Relaxed structures from a DFT study of the reaction Si2H6(g) → SiH3* + SiH3* (dissociative adsorption; SiH3 goes to the Ge atom and SiH3 to the Sn atom) at the two atoms of one dimer (bare Ge and bare Sn) on otherwise H-covered Ge(001)-2×1

They can include metastable forms and reference structures, such as a clean host or a free molecule. Learned potentials proposed many of the starting structures, and made any amorphous part.

A slab (Ge111H52Si2Sn), relaxed in r2SCAN+rVV10 with the first 64 atoms held:
166
Lattice="16.001 0 0 0 16.001 0 0 0 27.5" pbc="T T F"
H 2 0.829 6
H 6 0.829 6
H 10.001 0.829 6
H 14.001 0.829 6
H 2 3.171 6
H 6 3.171 6
H 10.001 3.171 6
H 14.001 3.171 6
H 2 4.829 6
H 6 4.829 6
H 10.001 4.829 6
H 14.001 4.829 6
H 2 7.171 6
H 6 7.171 6
H 10.001 7.171 6
H 14.001 7.171 6
H 2 8.83 6
H 6 8.83 6
H 10.001 8.83 6
H 14.001 8.83 6
H 2 11.172 6
H 6 11.172 6
H 10.001 11.172 6
H 14.001 11.172 6
H 2 12.83 6
H 6 12.83 6
H 10.001 12.83 6
H 14.001 12.83 6
H 2 15.172 6
H 6 15.172 6
H 10.001 15.172 6
H 14.001 15.172 6
Ge 2 2 7
Ge 6 2 7
Ge 10.001 2 7
Ge 14.001 2 7
Ge 2 6 7
Ge 6 6 7
Ge 10.001 6 7
Ge 14.001 6 7
Ge 2 10.001 7
Ge 6 10.001 7
Ge 10.001 10.001 7
Ge 14.001 10.001 7
Ge 2 14.001 7
Ge 6 14.001 7
Ge 10.001 14.001 7
Ge 14.001 14.001 7
Ge 0 2 8.414
Ge 4 2 8.414
Ge 8.001 2 8.414
Ge 12.001 2 8.414
Ge 0 6 8.414
Ge 4 6 8.414
Ge 8.001 6 8.414
Ge 12.001 6 8.414
Ge 0 10.001 8.414
Ge 4 10.001 8.414
Ge 8.001 10.001 8.414
Ge 12.001 10.001 8.414
Ge 0 14.001 8.414
Ge 4 14.001 8.414
Ge 8.001 14.001 8.414
Ge 12.001 14.001 8.414
Ge 4.031 0 9.822
Ge 7.967 0 9.819
Ge 12.038 0 9.819
Ge 15.973 0 9.819
Ge 4.027 3.999 9.82
Ge 7.97 4.003 9.826
Ge 12.028 4.004 9.827
Ge 15.967 4 9.82
Ge 4.029 8 9.821
Ge 7.975 8.001 9.825
Ge 12.045 8 9.824
Ge 15.965 8.001 9.824
Ge 4.027 12.001 9.82
Ge 7.97 11.998 9.826
Ge 12.028 11.997 9.828
Ge 15.967 12.002 9.82
Ge 2.001 0 11.15
Ge 10.003 0 11.134
Ge 1.997 3.999 11.147
Ge 1.998 8.001 11.147
Ge 1.998 12.002 11.147
Ge 9.995 4.009 11.165
Ge 10.01 8 11.151
Ge 9.995 11.991 11.167
Ge 6 0 11.319
Ge 14.008 0 11.314
Ge 5.995 3.994 11.315
Ge 14.002 4.001 11.319
Ge 6.001 8.001 11.314
Ge 14.006 8 11.336
Ge 5.995 12.007 11.315
Ge 14.002 12 11.319
Ge 2 2.001 12.513
Ge 10.006 1.993 12.503
Ge 1.998 6 12.509
Ge 10.053 6.025 12.544
Ge 1.999 10.002 12.509
Ge 10.054 9.975 12.546
Ge 2.001 14 12.512
Ge 10.006 14.008 12.503
Ge 6 1.999 12.782
Ge 14.004 1.997 12.774
Ge 5.984 6 12.769
Ge 13.988 5.989 12.79
Ge 5.984 10.002 12.77
Ge 13.989 10.011 12.79
Ge 6 14.002 12.782
Ge 14.004 14.004 12.774
Ge 0.117 2 14.071
Ge 3.882 2 14.073
Ge 8.124 1.994 14.059
Ge 11.889 1.988 14.06
Ge 0.111 5.996 14.06
Ge 3.875 5.998 14.075
Ge 8.089 5.97 14.078
Ge 11.914 6.057 14.144
Ge 11.916 9.944 14.144
Ge 0.112 10.006 14.06
Ge 3.875 10.003 14.076
Ge 8.089 10.031 14.08
Ge 0.117 14.001 14.07
Ge 3.882 14.001 14.073
Ge 8.124 14.007 14.059
Ge 11.889 14.014 14.06
Ge 9.017 8 15.052
Ge 0.752 0 15.331
Ge 3.247 0 15.333
Ge 8.759 0 15.329
Ge 11.254 0 15.326
Ge 0.75 4.002 15.331
Ge 3.245 3.999 15.336
Ge 8.795 3.978 15.322
Ge 11.29 3.996 15.304
Ge 0.729 8.001 15.318
Ge 3.22 8 15.324
Ge 0.75 11.999 15.33
Ge 3.245 12.003 15.337
Ge 8.797 12.023 15.322
Ge 11.292 12.006 15.303
Sn 11.577 8.001 15.998
H 5.956 6.267 16.339
H 5.954 9.749 16.35
H 0.218 -0.001 16.774
H 3.784 0 16.775
H 8.218 0 16.77
H 11.79 0.001 16.768
H 0.214 4.003 16.773
H 3.785 4.005 16.777
H 8.228 3.98 16.752
H 11.785 3.959 16.762
H 0.203 8 16.764
H 3.736 8 16.779
H 0.213 11.997 16.772
H 3.784 11.999 16.778
H 8.231 12.019 16.753
H 11.786 12.044 16.761
Si 6.434 6.829 17.63
Si 6.408 9.181 17.646
H 7.822 6.345 17.858
H 7.778 9.69 17.919
H 5.567 6.311 18.72
H 5.499 9.665 18.718

A slab (Ge111H52Si2Sn), relaxed in r2SCAN+rVV10 with the first 64 atoms held:
166
Lattice="16.001 0 0 0 16.001 0 0 0 27.5" pbc="T T F"
H 2 0.829 6
H 6 0.829 6
H 10.001 0.829 6
H 14.001 0.829 6
H 2 3.171 6
H 6 3.171 6
H 10.001 3.171 6
H 14.001 3.171 6
H 2 4.829 6
H 6 4.829 6
H 10.001 4.829 6
H 14.001 4.829 6
H 2 7.171 6
H 6 7.171 6
H 10.001 7.171 6
H 14.001 7.171 6
H 2 8.83 6
H 6 8.83 6
H 10.001 8.83 6
H 14.001 8.83 6
H 2 11.172 6
H 6 11.172 6
H 10.001 11.172 6
H 14.001 11.172 6
H 2 12.83 6
H 6 12.83 6
H 10.001 12.83 6
H 14.001 12.83 6
H 2 15.172 6
H 6 15.172 6
H 10.001 15.172 6
H 14.001 15.172 6
Ge 2 2 7
Ge 6 2 7
Ge 10.001 2 7
Ge 14.001 2 7
Ge 2 6 7
Ge 6 6 7
Ge 10.001 6 7
Ge 14.001 6 7
Ge 2 10.001 7
Ge 6 10.001 7
Ge 10.001 10.001 7
Ge 14.001 10.001 7
Ge 2 14.001 7
Ge 6 14.001 7
Ge 10.001 14.001 7
Ge 14.001 14.001 7
Ge 0 2 8.414
Ge 4 2 8.414
Ge 8.001 2 8.414
Ge 12.001 2 8.414
Ge 0 6 8.414
Ge 4 6 8.414
Ge 8.001 6 8.414
Ge 12.001 6 8.414
Ge 0 10.001 8.414
Ge 4 10.001 8.414
Ge 8.001 10.001 8.414
Ge 12.001 10.001 8.414
Ge 0 14.001 8.414
Ge 4 14.001 8.414
Ge 8.001 14.001 8.414
Ge 12.001 14.001 8.414
Ge 4.03 0 9.822
Ge 7.967 0 9.819
Ge 12.036 -0.001 9.819
Ge 15.971 0 9.82
Ge 4.027 4 9.819
Ge 7.975 4.003 9.827
Ge 12.031 4.002 9.826
Ge 15.966 4 9.822
Ge 4.027 8 9.82
Ge 7.977 8 9.824
Ge 12.041 8 9.825
Ge 15.962 8 9.825
Ge 4.026 12.002 9.819
Ge 7.974 11.998 9.826
Ge 12.031 11.999 9.826
Ge 15.966 12.002 9.821
Ge 1.999 0 11.149
Ge 1.997 4 11.147
Ge 1.997 8.001 11.147
Ge 1.997 12.002 11.147
Ge 10.001 15.998 11.137
Ge 10.003 4.011 11.167
Ge 10.008 7.998 11.153
Ge 10.002 11.991 11.165
Ge 5.999 -0.001 11.317
Ge 14.005 0 11.317
Ge 5.997 3.994 11.312
Ge 14.001 4.005 11.323
Ge 6 8 11.309
Ge 14.002 7.999 11.336
Ge 5.995 12.01 11.309
Ge 14.002 11.998 11.32
Ge 1.998 2.001 12.512
Ge 10.006 1.993 12.503
Ge 1.996 6.001 12.51
Ge 10.049 6.019 12.548
Ge 1.995 10.001 12.51
Ge 10.049 9.979 12.54
Ge 1.998 14.001 12.511
Ge 10.003 14.005 12.509
Ge 5.997 1.998 12.777
Ge 14 1.999 12.776
Ge 5.983 5.998 12.765
Ge 13.979 5.992 12.798
Ge 5.978 10.005 12.758
Ge 13.982 10.01 12.791
Ge 6 14.002 12.782
Ge 13.999 14.003 12.776
Ge 8.091 10.041 14.043
Ge 0.115 2.001 14.071
Ge 3.882 1.999 14.07
Ge 8.119 1.991 14.054
Ge 11.884 1.989 14.064
Ge 0.11 5.999 14.064
Ge 3.878 6 14.071
Ge 8.096 5.971 14.058
Ge 11.906 9.934 14.143
Ge 0.109 10.003 14.063
Ge 3.876 10.004 14.07
Ge 0.115 14.001 14.07
Ge 3.881 14.002 14.069
Ge 8.12 14.004 14.068
Ge 11.885 14.011 14.065
Ge 11.902 6.072 14.156
Ge 8.936 8.013 15.122
Ge 0.751 0 15.33
Ge 3.246 0 15.332
Ge 8.757 0.002 15.331
Ge 11.252 0 15.329
Ge 0.751 4.003 15.33
Ge 3.246 3.999 15.332
Ge 8.782 3.978 15.315
Ge 11.281 3.999 15.305
Ge 0.743 8.002 15.324
Ge 3.239 8.002 15.326
Ge 0.749 11.999 15.329
Ge 3.244 12.004 15.331
Ge 8.787 12.011 15.325
Ge 11.284 11.999 15.301
Sn 11.557 8.013 16.018
H 8.206 3.963 16.746
H 7.75 8.202 16.706
H 0.218 0 16.774
H 3.783 0.001 16.774
H 8.214 0.008 16.771
H 11.784 0.003 16.772
H 0.22 4.002 16.774
H 3.787 4.004 16.774
H 11.772 3.951 16.765
H 0.215 8.001 16.77
H 3.774 8.004 16.772
H 0.217 11.999 16.773
H 3.783 12 16.773
H 8.226 11.984 16.759
H 11.776 12.036 16.76
H 6.28 6.298 16.896
Si 7.139 7.202 17.698
H 9.92 5.664 17.941
H 6.302 8.057 18.578
Si 8.876 6.161 18.866
H 8.308 5.031 19.644
H 9.462 7.159 19.794

A slab (Ge111H52Si2Sn), relaxed in r2SCAN+rVV10 with the first 64 atoms held:
166
Lattice="16.001 0 0 0 16.001 0 0 0 27.5" pbc="T T F"
H 2 0.829 6
H 6 0.829 6
H 10.001 0.829 6
H 14.001 0.829 6
H 2 3.171 6
H 6 3.171 6
H 10.001 3.171 6
H 14.001 3.171 6
H 2 4.829 6
H 6 4.829 6
H 10.001 4.829 6
H 14.001 4.829 6
H 2 7.171 6
H 6 7.171 6
H 10.001 7.171 6
H 14.001 7.171 6
H 2 8.83 6
H 6 8.83 6
H 10.001 8.83 6
H 14.001 8.83 6
H 2 11.172 6
H 6 11.172 6
H 10.001 11.172 6
H 14.001 11.172 6
H 2 12.83 6
H 6 12.83 6
H 10.001 12.83 6
H 14.001 12.83 6
H 2 15.172 6
H 6 15.172 6
H 10.001 15.172 6
H 14.001 15.172 6
Ge 2 2 7
Ge 6 2 7
Ge 10.001 2 7
Ge 14.001 2 7
Ge 2 6 7
Ge 6 6 7
Ge 10.001 6 7
Ge 14.001 6 7
Ge 2 10.001 7
Ge 6 10.001 7
Ge 10.001 10.001 7
Ge 14.001 10.001 7
Ge 2 14.001 7
Ge 6 14.001 7
Ge 10.001 14.001 7
Ge 14.001 14.001 7
Ge 0 2 8.414
Ge 4 2 8.414
Ge 8.001 2 8.414
Ge 12.001 2 8.414
Ge 0 6 8.414
Ge 4 6 8.414
Ge 8.001 6 8.414
Ge 12.001 6 8.414
Ge 0 10.001 8.414
Ge 4 10.001 8.414
Ge 8.001 10.001 8.414
Ge 12.001 10.001 8.414
Ge 0 14.001 8.414
Ge 4 14.001 8.414
Ge 8.001 14.001 8.414
Ge 12.001 14.001 8.414
Ge 4.031 0 9.822
Ge 7.968 0 9.82
Ge 12.035 0 9.82
Ge 15.971 0 9.82
Ge 4.026 3.999 9.819
Ge 7.974 4.003 9.826
Ge 12.031 4.002 9.826
Ge 15.966 4 9.821
Ge 4.027 8 9.82
Ge 7.977 8 9.824
Ge 12.04 8 9.825
Ge 15.963 8.001 9.825
Ge 4.027 12.002 9.819
Ge 7.974 11.999 9.826
Ge 12.031 11.999 9.826
Ge 15.967 12.002 9.821
Ge 1.999 0 11.149
Ge 10 0 11.14
Ge 1.997 4 11.147
Ge 1.997 8.001 11.147
Ge 1.997 12.002 11.147
Ge 10.002 4.01 11.165
Ge 10.008 8.001 11.154
Ge 10.002 11.992 11.165
Ge 6 0 11.318
Ge 14.005 0 11.317
Ge 5.996 3.991 11.31
Ge 14.002 4.004 11.321
Ge 6.001 8.001 11.309
Ge 14.002 8 11.336
Ge 5.996 12.009 11.31
Ge 14.002 11.998 11.32
Ge 1.998 2 12.512
Ge 10.004 1.995 12.507
Ge 1.995 6 12.51
Ge 10.047 6.019 12.544
Ge 1.996 10.001 12.51
Ge 10.045 9.983 12.543
Ge 1.998 14.001 12.512
Ge 10.004 14.006 12.508
Ge 5.999 1.999 12.781
Ge 14 1.999 12.776
Ge 5.98 5.996 12.76
Ge 13.982 5.992 12.795
Ge 5.981 10.005 12.761
Ge 13.983 10.01 12.792
Ge 6 14.002 12.782
Ge 14 14.003 12.776
Ge 0.115 2.001 14.071
Ge 3.881 1.999 14.07
Ge 8.12 1.994 14.064
Ge 11.885 1.99 14.065
Ge 0.111 5.999 14.065
Ge 3.877 5.998 14.069
Ge 8.092 5.96 14.051
Ge 11.905 6.066 14.148
Ge 11.905 9.937 14.142
Ge 0.111 10.002 14.064
Ge 3.877 10.003 14.069
Ge 8.092 10.04 14.054
Ge 0.115 14.001 14.07
Ge 3.881 14.002 14.07
Ge 8.121 14.004 14.066
Ge 11.885 14.011 14.065
Ge 8.937 7.999 15.107
Ge 0.751 0 15.331
Ge 3.246 0 15.332
Ge 8.757 0 15.332
Ge 11.253 0 15.329
Ge 0.75 4.003 15.33
Ge 3.246 3.998 15.331
Ge 8.786 3.985 15.325
Ge 11.284 4 15.306
Ge 0.747 8.001 15.326
Ge 3.245 8.001 15.327
Ge 0.75 11.999 15.329
Ge 3.245 12.003 15.331
Ge 8.788 12.015 15.328
Ge 11.286 12 15.304
Sn 11.554 8.006 16.001
H 7.739 7.912 16.672
H 0.218 -0.001 16.775
H 3.784 0.001 16.774
H 8.216 0 16.773
H 11.786 0.001 16.773
H 0.219 4.001 16.774
H 3.786 4.003 16.773
H 8.214 3.999 16.756
H 11.779 3.958 16.765
H 0.218 8 16.771
H 3.787 8.002 16.769
H 0.218 11.999 16.774
H 3.785 12 16.773
H 8.224 12 16.761
H 11.781 12.038 16.762
Si 8.054 8.213 18.146
H 10.047 5.734 18.17
H 8.898 9.429 18.154
H 6.719 8.522 18.723
Si 9.045 6.317 19.092
H 7.979 5.326 19.377
H 9.699 6.718 20.362
